Relaxed structures from a DFT study of Ru(acac)3 adsorbed on Ru(0001) precovered with 5.7 NH per nm²

They can include metastable forms and reference structures, such as a clean host or a free molecule. Learned potentials proposed many of the starting structures, and made any amorphous part.

A slab (C15H30N9O6Ru101, net moment 0.3 μB), relaxed in rev-vdW-DF2 with the first 50 atoms held:
161
Lattice="13.5531 0 0 -6.7765 11.7373 0 0 0 27.5" pbc="T T F"
Ru 0 1.565 6
Ru 2.711 1.565 6
Ru 5.421 1.565 6
Ru 8.132 1.565 6
Ru 10.842 1.565 6
Ru -1.355 3.912 6
Ru 1.355 3.912 6
Ru 4.066 3.912 6
Ru 6.777 3.912 6
Ru 9.487 3.912 6
Ru -2.711 6.26 6
Ru 0 6.26 6
Ru 2.711 6.26 6
Ru 5.421 6.26 6
Ru 8.132 6.26 6
Ru -4.066 8.607 6
Ru -1.355 8.607 6
Ru 1.355 8.607 6
Ru 4.066 8.607 6
Ru 6.776 8.607 6
Ru -5.421 10.955 6
Ru -2.711 10.955 6
Ru 0 10.955 6
Ru 2.711 10.955 6
Ru 5.421 10.955 6
Ru 1.355 0.782 8.138
Ru 4.066 0.782 8.138
Ru 6.777 0.782 8.138
Ru 9.487 0.782 8.138
Ru 12.198 0.782 8.138
Ru 0 3.13 8.138
Ru 2.711 3.13 8.138
Ru 5.421 3.13 8.138
Ru 8.132 3.13 8.138
Ru 10.843 3.13 8.138
Ru -1.355 5.477 8.138
Ru 1.355 5.477 8.138
Ru 4.066 5.477 8.138
Ru 6.777 5.477 8.138
Ru 9.487 5.477 8.138
Ru -2.711 7.825 8.138
Ru 0 7.825 8.138
Ru 2.711 7.825 8.138
Ru 5.421 7.825 8.138
Ru 8.132 7.825 8.138
Ru -4.066 10.172 8.138
Ru -1.355 10.172 8.138
Ru 1.355 10.172 8.138
Ru 4.066 10.172 8.138
Ru 6.777 10.172 8.138
Ru -2.705 6.235 10.241
Ru 5.416 6.256 10.241
Ru 8.133 6.258 10.241
Ru 4.062 8.603 10.242
Ru 8.128 1.545 10.298
Ru 0.004 1.569 10.267
Ru 2.689 1.556 10.284
Ru 5.436 1.565 10.256
Ru 10.841 1.565 10.272
Ru -1.354 3.906 10.26
Ru 1.337 3.9 10.276
Ru 4.076 3.916 10.252
Ru 6.767 3.897 10.289
Ru 9.495 3.935 10.29
Ru -0.021 6.251 10.265
Ru 2.724 6.258 10.256
Ru -4.064 8.608 10.298
Ru -1.341 8.604 10.279
Ru 1.359 8.629 10.291
Ru 6.764 8.605 10.257
Ru -2.708 10.943 10.286
Ru 2.699 10.949 10.309
Ru -5.433 10.967 10.254
Ru 0.032 10.965 10.253
Ru 5.429 10.952 10.263
Ru 8.164 3.115 12.345
Ru 1.326 5.482 12.301
Ru 0.042 7.747 12.319
Ru 4.14 10.203 12.339
Ru 4.055 0.81 12.366
Ru 6.777 0.812 12.439
Ru 9.54 0.822 12.395
Ru 12.168 0.757 12.374
Ru 2.683 3.143 12.377
Ru 10.808 3.116 12.369
Ru 4.066 5.467 12.35
Ru 6.774 5.491 12.355
Ru 2.681 7.766 12.382
Ru 8.069 7.791 12.358
Ru 5.385 7.888 12.389
Ru -1.401 10.123 12.442
Ru 6.81 10.139 12.362
Ru 1.415 0.786 12.507
Ru 0.056 3.125 12.502
Ru 5.421 3.16 12.489
Ru -1.328 5.495 12.474
Ru 9.453 5.493 12.466
Ru -2.692 7.89 12.471
Ru -3.984 10.132 12.472
Ru 1.452 10.114 12.506
N -1.391 3.884 13.647
N 0.026 10.93 13.591
N -0.04 1.505 13.668
N 5.395 1.563 13.685
N 3.987 3.982 13.677
N -2.694 6.305 13.676
N 8.039 6.267 13.687
N -5.399 10.867 13.664
N -2.68 9.393 13.807
H 8.864 3.489 14.274
C 4.909 8.512 14.43
O 4.646 9.905 14.379
C 3.691 7.698 14.473
C 2.324 8.15 14.488
O 1.996 9.504 14.548
H 0.113 10.891 14.618
O 9.573 0.686 14.669
H -0.101 1.468 14.692
H 5.35 1.538 14.711
H -1.442 3.84 14.672
H 3.984 3.97 14.704
H -2.716 6.305 14.703
H 8.059 6.294 14.713
H -5.451 10.857 14.69
H 7.58 2.308 14.828
H 3.837 6.678 14.841
H 0.274 7.527 14.833
H -2.682 9.397 14.833
C 8.523 2.798 15.11
H 1.478 6.236 15.087
H 6.962 8.597 15.109
C 1.293 7.315 15.213
C 9.57 1.775 15.403
C 5.999 8.172 15.428
H 6.108 7.079 15.505
Ru 3.234 10.649 15.69
H 8.353 3.471 15.964
H 1.302 7.57 16.29
C 10.48 2.03 16.435
H 5.728 8.574 16.417
O 1.665 11.32 16.766
H 10.453 3.038 16.855
O 3.532 9.072 16.897
O 4.537 11.585 16.9
C 11.363 1.121 17.048
H -0.134 1.466 17.558
H -0.822 11.339 17.75
C 1.244 10.77 17.85
C 12.421 1.615 18.001
C 2.896 8.884 17.996
H -1.251 2.68 18.233
H 3.312 6.786 18.166
C 0.026 11.429 18.447
C 1.816 9.649 18.472
H 6.993 0.766 18.587
C 3.377 7.693 18.788
H 12.392 1.028 18.93
H 4.438 7.828 19.05
H 1.364 9.324 19.409
H -0.259 10.983 19.408
H 2.797 7.542 19.706

A slab (C15H30N9O6Ru101, net moment 0.3 μB), relaxed in rev-vdW-DF2 with the first 50 atoms held:
161
Lattice="13.5531 0 0 -6.7765 11.7373 0 0 0 27.5" pbc="T T F"
Ru 0 1.565 6
Ru 2.711 1.565 6
Ru 5.421 1.565 6
Ru 8.132 1.565 6
Ru 10.842 1.565 6
Ru -1.355 3.912 6
Ru 1.355 3.912 6
Ru 4.066 3.912 6
Ru 6.777 3.912 6
Ru 9.487 3.912 6
Ru -2.711 6.26 6
Ru 0 6.26 6
Ru 2.711 6.26 6
Ru 5.421 6.26 6
Ru 8.132 6.26 6
Ru -4.066 8.607 6
Ru -1.355 8.607 6
Ru 1.355 8.607 6
Ru 4.066 8.607 6
Ru 6.776 8.607 6
Ru -5.421 10.955 6
Ru -2.711 10.955 6
Ru 0 10.955 6
Ru 2.711 10.955 6
Ru 5.421 10.955 6
Ru 1.355 0.782 8.138
Ru 4.066 0.782 8.138
Ru 6.777 0.782 8.138
Ru 9.487 0.782 8.138
Ru 12.198 0.782 8.138
Ru 0 3.13 8.138
Ru 2.711 3.13 8.138
Ru 5.421 3.13 8.138
Ru 8.132 3.13 8.138
Ru 10.843 3.13 8.138
Ru -1.355 5.477 8.138
Ru 1.355 5.477 8.138
Ru 4.066 5.477 8.138
Ru 6.777 5.477 8.138
Ru 9.487 5.477 8.138
Ru -2.711 7.825 8.138
Ru 0 7.825 8.138
Ru 2.711 7.825 8.138
Ru 5.421 7.825 8.138
Ru 8.132 7.825 8.138
Ru -4.066 10.172 8.138
Ru -1.355 10.172 8.138
Ru 1.355 10.172 8.138
Ru 4.066 10.172 8.138
Ru 6.777 10.172 8.138
Ru 10.842 1.548 10.247
Ru 0.01 1.566 10.241
Ru 4.07 3.911 10.235
Ru 6.777 3.886 10.228
Ru -4.039 8.615 10.237
Ru 4.04 8.608 10.235
Ru 2.692 1.547 10.287
Ru 5.416 1.59 10.28
Ru 8.14 1.574 10.285
Ru -1.351 3.904 10.274
Ru 1.346 3.899 10.26
Ru 9.476 3.901 10.252
Ru -2.705 6.274 10.251
Ru -0.008 6.269 10.263
Ru 2.719 6.278 10.254
Ru 5.42 6.266 10.296
Ru 8.155 6.252 10.323
Ru -1.354 8.597 10.317
Ru 1.361 8.597 10.286
Ru 6.777 8.595 10.297
Ru -2.719 10.938 10.286
Ru -5.413 10.96 10.261
Ru -0.003 10.954 10.264
Ru 2.712 10.96 10.282
Ru 5.416 10.951 10.275
Ru 4.053 0.781 12.326
Ru 2.704 3.136 12.342
Ru 10.814 3.084 12.347
Ru 1.332 5.47 12.307
Ru 1.366 10.161 12.335
Ru 9.456 0.698 12.443
Ru 6.717 0.78 12.386
Ru 12.094 0.756 12.395
Ru 5.385 3.147 12.446
Ru 8.132 3.135 12.449
Ru -0.016 3.195 12.381
Ru -1.292 5.444 12.367
Ru 4.008 5.462 12.355
Ru -2.691 7.833 12.447
Ru 0.058 7.815 12.388
Ru 2.729 7.796 12.366
Ru -1.32 10.189 12.374
Ru 4.116 10.239 12.397
Ru 6.775 10.205 12.37
Ru 1.351 0.83 12.482
Ru 9.541 5.444 12.48
Ru 6.776 5.56 12.483
Ru 5.484 7.799 12.476
Ru 8.083 7.792 12.496
Ru -4.053 10.195 12.464
N -0.118 1.65 13.623
N 4.045 8.642 13.615
N 9.545 3.817 13.691
N 3.956 3.932 13.674
N 6.758 3.921 13.663
N -2.576 6.245 13.653
N -4.032 8.621 13.68
N -5.448 10.975 13.679
N 6.772 7.057 13.823
C 8.615 0.026 14.442
H 1.772 5.787 14.361
O 1.662 10.361 14.427
O -1.031 10.575 14.449
C 6.007 0.201 14.453
C 7.33 0.75 14.507
H 3.896 0.839 14.57
H -0.155 1.637 14.648
H 3.957 8.687 14.638
H 9.544 3.847 14.719
H 3.972 3.942 14.701
H 6.755 3.963 14.691
H -2.534 6.251 14.682
O 0.326 7.8 14.658
H -4.012 8.636 14.708
H -5.459 10.956 14.706
H 6.763 7.054 14.849
H 7.395 1.756 14.928
H 0.464 4.621 14.887
C 4.869 0.943 15.112
C 1.008 5.543 15.14
H 5.085 2.012 15.222
H 3.849 11.673 15.238
H 9.854 1.53 15.407
C 0.112 6.72 15.375
C 9.675 0.445 15.452
Ru 0.247 9.571 15.696
H 4.709 0.481 16.103
H 1.602 5.355 16.054
C -0.848 6.624 16.388
H 9.348 0.175 16.473
H -1.019 5.62 16.785
O 1.604 8.603 16.823
O -1.228 8.917 16.904
O 0.186 11.169 16.921
C -1.543 7.679 17.013
H -3.648 7.683 17.43
C -2.707 7.387 17.924
H 3.903 8.031 18.023
C 1.997 9.014 17.976
C 0.715 11.174 18.091
H -2.775 6.321 18.176
H 7.521 1.561 18.39
C 3 8.109 18.648
C 1.574 10.191 18.616
H 2.581 7.095 18.738
H -2.624 7.983 18.844
C 7.163 0.659 18.911
H 6.071 0.755 19.009
H 3.285 8.471 19.642
H 1.972 10.375 19.613
H 7.612 0.623 19.911

A slab (C15H30N9O6Ru101, net moment 0.3 μB), relaxed in rev-vdW-DF2 with the first 50 atoms held:
161
Lattice="13.5531 0 0 -6.7765 11.7373 0 0 0 27.5" pbc="T T F"
Ru 0 1.565 6
Ru 2.711 1.565 6
Ru 5.421 1.565 6
Ru 8.132 1.565 6
Ru 10.842 1.565 6
Ru -1.355 3.912 6
Ru 1.355 3.912 6
Ru 4.066 3.912 6
Ru 6.777 3.912 6
Ru 9.487 3.912 6
Ru -2.711 6.26 6
Ru 0 6.26 6
Ru 2.711 6.26 6
Ru 5.421 6.26 6
Ru 8.132 6.26 6
Ru -4.066 8.607 6
Ru -1.355 8.607 6
Ru 1.355 8.607 6
Ru 4.066 8.607 6
Ru 6.776 8.607 6
Ru -5.421 10.955 6
Ru -2.711 10.955 6
Ru 0 10.955 6
Ru 2.711 10.955 6
Ru 5.421 10.955 6
Ru 1.355 0.782 8.138
Ru 4.066 0.782 8.138
Ru 6.777 0.782 8.138
Ru 9.487 0.782 8.138
Ru 12.198 0.782 8.138
Ru 0 3.13 8.138
Ru 2.711 3.13 8.138
Ru 5.421 3.13 8.138
Ru 8.132 3.13 8.138
Ru 10.843 3.13 8.138
Ru -1.355 5.477 8.138
Ru 1.355 5.477 8.138
Ru 4.066 5.477 8.138
Ru 6.777 5.477 8.138
Ru 9.487 5.477 8.138
Ru -2.711 7.825 8.138
Ru 0 7.825 8.138
Ru 2.711 7.825 8.138
Ru 5.421 7.825 8.138
Ru 8.132 7.825 8.138
Ru -4.066 10.172 8.138
Ru -1.355 10.172 8.138
Ru 1.355 10.172 8.138
Ru 4.066 10.172 8.138
Ru 6.777 10.172 8.138
Ru 5.417 6.26 10.237
Ru 8.13 6.26 10.247
Ru 4.063 8.604 10.243
Ru 8.127 1.539 10.298
Ru 0.003 1.57 10.267
Ru 2.696 1.562 10.283
Ru 5.433 1.57 10.26
Ru 10.839 1.564 10.27
Ru -1.358 3.903 10.258
Ru 1.34 3.905 10.272
Ru 4.077 3.916 10.253
Ru 6.765 3.898 10.288
Ru 9.497 3.928 10.283
Ru -2.708 6.257 10.26
Ru -0.008 6.251 10.258
Ru 2.724 6.259 10.258
Ru -4.055 8.611 10.267
Ru -1.352 8.598 10.279
Ru 1.364 8.624 10.291
Ru 6.776 8.593 10.288
Ru -2.717 10.936 10.286
Ru -5.412 10.96 10.277
Ru 0.019 10.957 10.271
Ru 2.693 10.952 10.307
Ru 5.427 10.957 10.26
Ru 8.16 3.112 12.338
Ru 1.332 5.486 12.304
Ru 6.77 5.489 12.348
Ru 0.001 7.767 12.314
Ru 4.134 10.203 12.335
Ru 4.044 0.775 12.365
Ru 6.775 0.806 12.447
Ru 9.535 0.818 12.395
Ru 12.165 0.766 12.371
Ru 10.806 3.116 12.368
Ru 2.682 3.151 12.375
Ru 4.069 5.468 12.352
Ru 2.683 7.767 12.387
Ru 5.383 7.884 12.392
Ru -1.378 10.13 12.376
Ru 6.77 10.161 12.371
Ru 1.401 0.816 12.498
Ru 0.05 3.133 12.492
Ru 5.415 3.157 12.486
Ru -1.316 5.488 12.465
Ru 9.451 5.453 12.471
Ru 8.089 7.799 12.477
Ru -2.66 7.857 12.481
Ru 1.44 10.111 12.51
Ru -4.008 10.194 12.486
N -1.389 3.884 13.643
N -0.008 10.909 13.594
N -0.049 1.527 13.667
N 5.384 1.554 13.677
N 3.985 3.982 13.679
N 8.027 6.185 13.705
N -2.67 6.261 13.672
N -4.05 8.624 13.682
N -5.435 10.94 13.657
H 8.845 3.483 14.284
C 4.906 8.51 14.431
O 4.651 9.905 14.375
C 3.685 7.701 14.476
C 2.319 8.157 14.492
O 1.993 9.511 14.553
H 0.082 10.865 14.62
O 9.577 0.686 14.668
H -0.096 1.502 14.692
H 5.331 1.52 14.702
H -1.432 3.85 14.669
H 3.979 3.966 14.705
H 8.052 6.21 14.733
H -2.684 6.263 14.699
H -4.046 8.611 14.709
H -5.494 10.917 14.682
H 3.828 6.682 14.846
H 7.579 2.298 14.859
H 0.27 7.541 14.853
C 8.523 2.793 15.126
H 1.474 6.244 15.092
H 6.946 8.618 15.132
C 1.29 7.323 15.223
C 9.58 1.775 15.402
C 5.99 8.169 15.436
H 6.119 7.077 15.493
Ru 3.242 10.653 15.689
H 8.364 3.463 15.984
H 1.312 7.574 16.3
C 10.502 2.032 16.423
H 5.704 8.549 16.43
H 10.479 3.04 16.842
O 1.69 11.34 16.781
O 3.538 9.079 16.901
O 4.558 11.586 16.886
C 11.391 1.123 17.028
H -0.099 1.481 17.501
H -0.778 11.376 17.838
C 1.292 10.813 17.884
C 12.463 1.617 17.965
C 2.924 8.912 18.017
H -1.213 2.68 18.207
H 3.286 6.805 18.209
C 1.866 9.695 18.509
C 0.095 11.494 18.5
H 7.065 0.836 18.591
C 3.407 7.721 18.809
H 12.456 1.023 18.89
H 4.482 7.829 19.02
H 1.434 9.39 19.461
H -0.153 11.084 19.486
H 2.865 7.604 19.754

A slab (C15H30N9O6Ru101, net moment 0.3 μB), relaxed in rev-vdW-DF2 with the first 50 atoms held:
161
Lattice="13.5531 0 0 -6.7765 11.7373 0 0 0 27.5" pbc="T T F"
Ru 0 1.565 6
Ru 2.711 1.565 6
Ru 5.421 1.565 6
Ru 8.132 1.565 6
Ru 10.842 1.565 6
Ru -1.355 3.912 6
Ru 1.355 3.912 6
Ru 4.066 3.912 6
Ru 6.777 3.912 6
Ru 9.487 3.912 6
Ru -2.711 6.26 6
Ru 0 6.26 6
Ru 2.711 6.26 6
Ru 5.421 6.26 6
Ru 8.132 6.26 6
Ru -4.066 8.607 6
Ru -1.355 8.607 6
Ru 1.355 8.607 6
Ru 4.066 8.607 6
Ru 6.776 8.607 6
Ru -5.421 10.955 6
Ru -2.711 10.955 6
Ru 0 10.955 6
Ru 2.711 10.955 6
Ru 5.421 10.955 6
Ru 1.355 0.782 8.138
Ru 4.066 0.782 8.138
Ru 6.777 0.782 8.138
Ru 9.487 0.782 8.138
Ru 12.198 0.782 8.138
Ru 0 3.13 8.138
Ru 2.711 3.13 8.138
Ru 5.421 3.13 8.138
Ru 8.132 3.13 8.138
Ru 10.843 3.13 8.138
Ru -1.355 5.477 8.138
Ru 1.355 5.477 8.138
Ru 4.066 5.477 8.138
Ru 6.777 5.477 8.138
Ru 9.487 5.477 8.138
Ru -2.711 7.825 8.138
Ru 0 7.825 8.138
Ru 2.711 7.825 8.138
Ru 5.421 7.825 8.138
Ru 8.132 7.825 8.138
Ru -4.066 10.172 8.138
Ru -1.355 10.172 8.138
Ru 1.355 10.172 8.138
Ru 4.066 10.172 8.138
Ru 6.777 10.172 8.138
Ru -1.359 3.906 10.247
Ru 0.001 6.255 10.242
Ru 2.72 6.258 10.248
Ru 5.422 6.262 10.24
Ru 8.123 6.268 10.237
Ru -1.343 8.602 10.25
Ru 4.062 8.606 10.242
Ru 5.421 10.955 10.244
Ru 8.131 1.54 10.298
Ru -0.002 1.569 10.254
Ru 2.713 1.564 10.26
Ru 5.429 1.565 10.26
Ru 10.84 1.567 10.271
Ru 1.349 3.887 10.324
Ru 4.074 3.914 10.259
Ru 6.771 3.907 10.288
Ru 9.493 3.914 10.254
Ru -2.709 6.272 10.292
Ru -4.072 8.613 10.254
Ru 1.356 8.613 10.303
Ru 6.776 8.581 10.293
Ru -5.412 10.972 10.291
Ru -2.694 10.953 10.325
Ru 0.02 10.954 10.266
Ru 2.703 10.958 10.303
Ru 12.183 0.755 12.345
Ru 8.162 3.114 12.328
Ru 1.343 5.503 12.312
Ru 4.073 5.472 12.341
Ru 4.135 10.211 12.328
Ru 6.779 10.181 12.306
Ru 6.801 0.807 12.428
Ru 9.537 0.826 12.393
Ru 10.81 3.166 12.363
Ru -1.357 5.48 12.372
Ru 6.782 5.495 12.358
Ru 9.473 5.475 12.355
Ru -0.005 7.745 12.365
Ru 2.693 7.771 12.378
Ru 5.381 7.889 12.4
Ru -4.071 10.2 12.392
Ru 1.368 0.751 12.472
Ru 4.056 0.751 12.491
Ru -0.016 3.152 12.503
Ru 2.691 3.163 12.504
Ru 5.454 3.188 12.482
Ru -2.692 7.822 12.463
Ru 8.116 7.819 12.462
Ru 1.484 10.118 12.527
Ru -1.329 10.163 12.462
N 0.089 10.979 13.627
N -0.08 1.477 13.663
N 2.689 1.535 13.718
N 5.485 1.594 13.679
N -1.448 3.981 13.677
N 4.069 4.045 13.704
N 8.117 6.182 13.67
N -1.288 8.538 13.678
N -4.096 8.677 13.671
H 8.86 3.48 14.27
C 5.03 8.6 14.435
O 4.718 9.977 14.357
C 3.865 7.734 14.461
C 2.464 8.112 14.488
O 2.067 9.456 14.562
O 9.576 0.688 14.672
H -0.111 1.46 14.69
H 2.679 1.54 14.745
H 5.446 1.561 14.706
H -1.494 3.954 14.702
H 4.084 4.031 14.732
H 8.16 6.206 14.696
H -1.289 8.584 14.705
H -4.052 8.661 14.697
H 0.185 10.941 14.653
H 4.058 6.724 14.834
H 7.585 2.317 14.865
H 0.51 7.331 15.025
C 8.534 2.805 15.121
H 1.825 6.146 15.143
H 7.065 8.848 15.101
C 1.564 7.205 15.306
C 9.587 1.782 15.4
C 6.15 8.325 15.414
H 6.358 7.245 15.46
Ru 3.283 10.659 15.687
H 8.389 3.486 15.972
C 10.518 2.052 16.406
H 1.674 7.442 16.379
H 5.854 8.678 16.415
H 10.5 3.066 16.812
O 1.714 11.289 16.784
O 3.653 9.101 16.898
O 4.592 11.617 16.869
C 11.422 1.154 17.002
H -0.06 1.468 17.459
H -0.743 11.245 17.842
C 12.508 1.658 17.916
C 1.344 10.748 17.891
C 3.063 8.923 18.025
H -1.136 2.734 18.111
H 3.601 6.855 18.23
C 1.974 9.662 18.518
C 0.122 11.377 18.512
H 7.057 0.723 18.625
C 3.619 7.776 18.833
H 12.486 1.107 18.868
H 4.673 7.978 19.081
H 1.565 9.346 19.477
H -0.119 10.942 19.488
H 3.058 7.612 19.76

A slab (C15H30N9O6Ru101, net moment 0.6 μB), relaxed in rev-vdW-DF2 with the first 50 atoms held:
161
Lattice="13.5531 0 0 -6.7765 11.7373 0 0 0 27.5" pbc="T T F"
Ru 0 1.565 6
Ru 2.711 1.565 6
Ru 5.421 1.565 6
Ru 8.132 1.565 6
Ru 10.842 1.565 6
Ru -1.355 3.912 6
Ru 1.355 3.912 6
Ru 4.066 3.912 6
Ru 6.777 3.912 6
Ru 9.487 3.912 6
Ru -2.711 6.26 6
Ru 0 6.26 6
Ru 2.711 6.26 6
Ru 5.421 6.26 6
Ru 8.132 6.26 6
Ru -4.066 8.607 6
Ru -1.355 8.607 6
Ru 1.355 8.607 6
Ru 4.066 8.607 6
Ru 6.776 8.607 6
Ru -5.421 10.955 6
Ru -2.711 10.955 6
Ru 0 10.955 6
Ru 2.711 10.955 6
Ru 5.421 10.955 6
Ru 1.355 0.782 8.138
Ru 4.066 0.782 8.138
Ru 6.777 0.782 8.138
Ru 9.487 0.782 8.138
Ru 12.198 0.782 8.138
Ru 0 3.13 8.138
Ru 2.711 3.13 8.138
Ru 5.421 3.13 8.138
Ru 8.132 3.13 8.138
Ru 10.843 3.13 8.138
Ru -1.355 5.477 8.138
Ru 1.355 5.477 8.138
Ru 4.066 5.477 8.138
Ru 6.777 5.477 8.138
Ru 9.487 5.477 8.138
Ru -2.711 7.825 8.138
Ru 0 7.825 8.138
Ru 2.711 7.825 8.138
Ru 5.421 7.825 8.138
Ru 8.132 7.825 8.138
Ru -4.066 10.172 8.138
Ru -1.355 10.172 8.138
Ru 1.355 10.172 8.138
Ru 4.066 10.172 8.138
Ru 6.777 10.172 8.138
Ru 5.41 1.563 10.25
Ru 1.365 3.924 10.25
Ru 4.068 3.911 10.246
Ru -0.014 1.556 10.284
Ru 2.734 1.561 10.297
Ru 8.149 1.553 10.287
Ru 10.849 1.552 10.261
Ru -1.353 3.913 10.283
Ru 6.774 3.931 10.294
Ru 9.504 3.922 10.28
Ru -2.713 6.241 10.29
Ru 2.699 6.242 10.296
Ru 5.432 6.246 10.252
Ru 0.011 6.259 10.259
Ru 8.13 6.251 10.259
Ru -4.073 8.618 10.288
Ru -1.335 8.609 10.29
Ru 1.342 8.612 10.28
Ru 4.071 8.625 10.286
Ru 6.783 8.606 10.282
Ru -5.417 10.934 10.28
Ru -2.712 10.961 10.258
Ru 0.002 10.951 10.283
Ru 2.72 10.963 10.261
Ru 5.413 10.955 10.26
Ru 1.364 0.776 12.318
Ru 8.135 3.138 12.318
Ru -2.708 7.824 12.313
Ru 2.707 7.819 12.318
Ru 6.805 0.807 12.376
Ru 0.014 3.092 12.375
Ru 2.711 3.141 12.375
Ru 5.416 3.119 12.374
Ru 10.85 3.199 12.409
Ru 9.567 5.433 12.416
Ru -1.438 5.453 12.409
Ru 4.08 5.472 12.377
Ru 5.387 7.834 12.376
Ru 0.001 7.913 12.417
Ru 8.16 7.908 12.409
Ru -4.137 10.124 12.416
Ru -1.291 10.108 12.409
Ru 1.295 10.14 12.409
Ru 6.839 10.13 12.407
Ru 4.069 0.822 12.489
Ru 9.431 0.792 12.48
Ru 12.239 0.827 12.478
Ru 1.392 5.458 12.487
Ru 6.745 5.454 12.49
Ru 4.091 10.116 12.477
N -0.064 6.32 13.61
N 8.219 6.285 13.612
N -2.728 10.868 13.612
N 5.511 1.619 13.689
N 10.825 1.666 13.658
N 1.363 3.811 13.688
N 5.335 6.306 13.687
N 2.636 10.884 13.657
N 5.526 10.919 13.656
H -0.108 6.304 14.635
H 8.224 6.332 14.637
H -2.694 10.841 14.638
H 0.893 1.026 14.745
H 5.548 1.604 14.715
H 10.765 1.635 14.694
H 1.326 3.789 14.714
H 5.329 6.347 14.713
H 2.697 10.848 14.693
H 5.53 10.99 14.692
H 8.177 2.579 14.783
H 3.178 8.131 14.764
H 9.256 3.719 15.605
H 1.665 8.489 15.616
H -5.439 11.261 15.575
C 1.152 0.595 15.74
C 8.426 3.017 15.776
C 2.69 8.12 15.766
H 2.067 1.087 16.093
H 7.543 3.559 16.138
H 2.668 7.081 16.12
O 12.517 0.05 16.443
O 10.006 1.4 16.46
O 3.316 10.29 16.456
C -0.005 0.794 16.678
C 8.847 1.917 16.709
C 3.449 9.026 16.693
Ru 10.88 0 17.63
C 7.986 1.518 17.741
C 0.089 1.75 17.699
C 4.243 8.471 17.707
H 7.036 2.048 17.807
H 1.023 2.309 17.752
H 4.263 7.383 17.762
C 8.217 0.523 18.711
C -0.878 2.054 18.676
C 5.001 9.16 18.674
O 11.542 1.472 18.817
O 5.063 10.433 18.81
O 2.51 11.565 18.832
H 0.381 3.599 19.545
H 5.717 7.301 19.543
H 6.263 0.842 19.609
H -1.378 3.926 19.591
H 6.886 8.655 19.555
H 0.079 10.891 19.638
C 7.151 0.21 19.729
C -0.608 3.145 19.681
C 5.826 8.384 19.668
H 7.558 0.344 20.741
H -0.683 2.734 20.698
H 5.529 8.664 20.69
